Relaxed surfaces of Nd7Ni6In2Sn (Amm2)

Miller indices refer to the conventional cell with roughly a = 4.0 Å, b = 3.8 Å, c = 47.8 Å. A slab's termination, or an adsorbate's site, needn't be the most stable one. Unless it was free, the lattice is the bulk crystal's, which may come from another functional.

A (001) slab (2 In, 7 Nd, 6 Ni and 1 Sn atoms, net moment 0.6 μB), relaxed in r2SCAN with the first 9 atoms held:
16
Lattice="3.834 0 0 0 4.018 0 0 0 36.8318" pbc="T T F"
Ni 1.917 0 12.42
Ni 1.917 2.009 13.809
Nd 0 0 14.752
In 1.917 2.009 16.717
Nd 0 0 18.677
Ni 1.917 2.009 19.622
Ni 1.917 0 20.993
Nd 0 2.009 21.942
In 1.917 0 23.907
Nd 0 2.009 7.826
Sn 1.917 0 9.598
Nd 0 2.009 11.52
Nd 0 2.009 25.871
Ni 1.917 0 26.846
Ni 1.917 2.009 28.165
Nd 0 0 29.08
